Relaxed surfaces of Nb3Ag (C2/m)

Miller indices refer to the conventional cell with roughly a = 4.6 Å, b = 3.3 Å, c = 75.7 Å, beta = 91.7°. A slab's termination, or an adsorbate's site, needn't be the most stable one. Unless it was free, the lattice is the bulk crystal's, which may come from another functional.

A (001) slab with O added as an adsorbate (Ag32Nb96O), relaxed in r2SCAN with the first 120 atoms held:
129
Lattice="5.6621 0 0 -1.7958 5.3698 0 0 0 87.6998" pbc="T T F"
Ag -0.563 2.444 6.196
Ag 2.268 2.444 6.196
Ag -1.461 5.129 6.196
Ag 1.37 5.129 6.196
Ag 1.557 0.917 8.461
Ag 4.388 0.917 8.461
Ag 0.659 3.602 8.461
Ag 3.49 3.602 8.461
Nb -0.285 2.243 10.837
Nb 2.546 2.243 10.837
Nb -1.183 4.928 10.837
Nb 1.648 4.928 10.837
Nb 1.58 0.901 13.163
Nb 4.411 0.901 13.163
Nb 0.682 3.586 13.163
Nb 3.513 3.586 13.163
Nb -0.284 2.243 15.518
Nb 2.547 2.243 15.518
Nb -1.182 4.928 15.518
Nb 1.649 4.928 15.518
Nb 1.58 0.901 17.892
Nb 4.411 0.901 17.892
Nb 0.682 3.585 17.892
Nb 3.513 3.585 17.892
Nb -0.284 2.243 20.259
Nb 2.547 2.243 20.259
Nb -1.182 4.928 20.259
Nb 1.649 4.928 20.259
Nb 1.58 0.9 22.627
Nb 4.411 0.9 22.627
Nb 0.683 3.585 22.627
Nb 3.514 3.585 22.627
Nb -0.284 2.243 24.993
Nb 2.547 2.243 24.993
Nb -1.182 4.928 24.993
Nb 1.649 4.928 24.993
Nb 1.58 0.901 27.362
Nb 4.411 0.901 27.362
Nb 0.682 3.586 27.362
Nb 3.513 3.586 27.362
Nb -0.285 2.243 29.732
Nb 2.546 2.243 29.732
Nb -1.183 4.928 29.732
Nb 1.648 4.928 29.732
Nb 1.58 0.901 32.097
Nb 4.411 0.901 32.097
Nb 0.682 3.586 32.097
Nb 3.513 3.586 32.097
Nb -0.285 2.244 34.464
Nb 2.546 2.244 34.464
Nb -1.183 4.929 34.464
Nb 1.648 4.929 34.464
Nb 1.579 0.901 36.832
Nb 4.41 0.901 36.832
Nb 0.681 3.586 36.832
Nb 3.512 3.586 36.832
Nb -0.286 2.244 39.2
Nb 2.546 2.244 39.2
Nb -1.183 4.929 39.2
Nb 1.648 4.929 39.2
Nb 1.579 0.902 41.567
Nb 4.41 0.902 41.567
Nb 0.681 3.587 41.567
Nb 3.512 3.587 41.567
Nb -0.286 2.244 43.935
Nb 2.545 2.244 43.935
Nb -1.184 4.929 43.935
Nb 1.647 4.929 43.935
Nb 1.578 0.902 46.3
Nb 4.409 0.902 46.3
Nb 0.68 3.587 46.3
Nb 3.511 3.587 46.3
Nb -0.286 2.245 48.67
Nb 2.545 2.245 48.67
Nb -1.184 4.929 48.67
Nb 1.647 4.929 48.67
Nb 1.578 0.902 51.038
Nb 4.409 0.902 51.038
Nb 0.68 3.587 51.038
Nb 3.511 3.587 51.038
Nb -0.287 2.245 53.405
Nb 2.544 2.245 53.405
Nb -1.185 4.93 53.405
Nb 1.646 4.93 53.405
Nb 1.578 0.903 55.773
Nb 4.409 0.903 55.773
Nb 0.68 3.587 55.773
Nb 3.511 3.587 55.773
Nb -0.287 2.245 58.139
Nb 2.544 2.245 58.139
Nb -1.185 4.93 58.139
Nb 1.646 4.93 58.139
Nb 1.578 0.902 60.514
Nb 4.409 0.902 60.514
Nb 0.68 3.587 60.514
Nb 3.511 3.587 60.514
Nb -0.286 2.244 62.869
Nb 2.545 2.244 62.869
Nb -1.184 4.929 62.869
Nb 1.647 4.929 62.869
Nb 1.578 0.902 65.195
Nb 4.409 0.902 65.195
Nb 0.68 3.587 65.195
Nb 3.512 3.587 65.195
Ag -0.257 2.223 67.582
Ag 2.574 2.223 67.582
Ag -1.155 4.908 67.582
Ag 1.676 4.908 67.582
Ag 1.904 0.667 69.892
Ag 4.736 0.667 69.892
Ag 1.007 3.352 69.892
Ag 3.838 3.352 69.892
Ag 0.346 1.79 72.188
Ag 3.177 1.79 72.188
Ag -0.552 4.474 72.188
Ag 2.279 4.474 72.188
Ag 2.518 0.226 74.479
Ag 5.349 0.226 74.479
Ag 1.62 2.911 74.479
Ag 4.451 2.911 74.479
Ag 2.814 4.089 76.719
Ag 1.061 1.274 76.771
Ag 3.883 1.433 76.782
Ag 0.01 3.917 76.782
Ag 1.228 5.231 79.01
Ag -0.408 2.332 79.138
Ag 2.458 2.701 79.068
Ag 4.017 4.866 79.068
O 1.329 1.081 79.875

A (001) slab with O added as an adsorbate (Ag32Nb96O), relaxed in r2SCAN with the first 120 atoms held:
129
Lattice="5.6621 0 0 -1.7958 5.3698 0 0 0 87.6998" pbc="T T F"
Ag -0.644 2.502 6.183
Ag 2.187 2.502 6.183
Ag -1.542 5.187 6.183
Ag 1.289 5.187 6.183
Ag 0.946 1.357 8.443
Ag 3.777 1.357 8.443
Ag 0.048 4.042 8.443
Ag 2.879 4.042 8.443
Ag 2.518 0.226 10.721
Ag 5.349 0.226 10.721
Ag 1.62 2.911 10.721
Ag 4.451 2.911 10.721
Ag 0.346 1.79 13.012
Ag 3.177 1.79 13.012
Ag -0.552 4.474 13.012
Ag 2.279 4.474 13.012
Ag 1.904 0.667 15.308
Ag 4.736 0.667 15.308
Ag 1.007 3.352 15.308
Ag 3.838 3.352 15.308
Ag -0.257 2.223 17.617
Ag 2.574 2.223 17.617
Ag -1.155 4.908 17.617
Ag 1.676 4.908 17.617
Nb 1.578 0.902 20.005
Nb 4.409 0.902 20.005
Nb 0.68 3.587 20.005
Nb 3.512 3.587 20.005
Nb -0.286 2.244 22.331
Nb 2.545 2.244 22.331
Nb -1.184 4.929 22.331
Nb 1.647 4.929 22.331
Nb 1.578 0.902 24.686
Nb 4.409 0.902 24.686
Nb 0.68 3.587 24.686
Nb 3.511 3.587 24.686
Nb -0.287 2.245 27.06
Nb 2.544 2.245 27.06
Nb -1.185 4.93 27.06
Nb 1.646 4.93 27.06
Nb 1.578 0.903 29.427
Nb 4.409 0.903 29.427
Nb 0.68 3.587 29.427
Nb 3.511 3.587 29.427
Nb -0.287 2.245 31.795
Nb 2.544 2.245 31.795
Nb -1.185 4.93 31.795
Nb 1.646 4.93 31.795
Nb 1.578 0.902 34.162
Nb 4.409 0.902 34.162
Nb 0.68 3.587 34.162
Nb 3.511 3.587 34.162
Nb -0.286 2.245 36.53
Nb 2.545 2.245 36.53
Nb -1.184 4.929 36.53
Nb 1.647 4.929 36.53
Nb 1.578 0.902 38.9
Nb 4.409 0.902 38.9
Nb 0.68 3.587 38.9
Nb 3.511 3.587 38.9
Nb -0.286 2.244 41.265
Nb 2.545 2.244 41.265
Nb -1.184 4.929 41.265
Nb 1.647 4.929 41.265
Nb 1.579 0.902 43.633
Nb 4.41 0.902 43.633
Nb 0.681 3.587 43.633
Nb 3.512 3.587 43.633
Nb -0.286 2.244 46
Nb 2.546 2.244 46
Nb -1.183 4.929 46
Nb 1.648 4.929 46
Nb 1.579 0.901 48.368
Nb 4.41 0.901 48.368
Nb 0.681 3.586 48.368
Nb 3.512 3.586 48.368
Nb -0.285 2.244 50.735
Nb 2.546 2.244 50.735
Nb -1.183 4.929 50.735
Nb 1.648 4.929 50.735
Nb 1.58 0.901 53.103
Nb 4.411 0.901 53.103
Nb 0.682 3.586 53.103
Nb 3.513 3.586 53.103
Nb -0.285 2.243 55.468
Nb 2.546 2.243 55.468
Nb -1.183 4.928 55.468
Nb 1.648 4.928 55.468
Nb 1.58 0.901 57.838
Nb 4.411 0.901 57.838
Nb 0.682 3.586 57.838
Nb 3.513 3.586 57.838
Nb -0.284 2.243 60.206
Nb 2.547 2.243 60.206
Nb -1.182 4.928 60.206
Nb 1.649 4.928 60.206
Nb 1.58 0.9 62.573
Nb 4.411 0.9 62.573
Nb 0.683 3.585 62.573
Nb 3.514 3.585 62.573
Nb -0.284 2.243 64.941
Nb 2.547 2.243 64.941
Nb -1.182 4.928 64.941
Nb 1.649 4.928 64.941
Nb 1.58 0.901 67.308
Nb 4.411 0.901 67.308
Nb 0.682 3.585 67.308
Nb 3.513 3.585 67.308
Nb -0.284 2.243 69.682
Nb 2.547 2.243 69.682
Nb -1.182 4.928 69.682
Nb 1.649 4.928 69.682
Nb 1.58 0.901 72.037
Nb 4.411 0.901 72.037
Nb 0.682 3.586 72.037
Nb 3.513 3.586 72.037
Nb -0.285 2.243 74.363
Nb 2.546 2.243 74.363
Nb -1.183 4.928 74.363
Nb 1.648 4.928 74.363
Ag 3.548 3.561 76.716
Ag 4.32 0.858 76.763
Ag 1.481 0.972 76.75
Ag 0.693 3.685 76.763
Ag -0.52 2.413 79.037
Ag 2.359 2.78 79.078
Ag 3.911 4.935 79.078
Ag 1.123 5.306 79.121
O 1.18 1.189 79.853
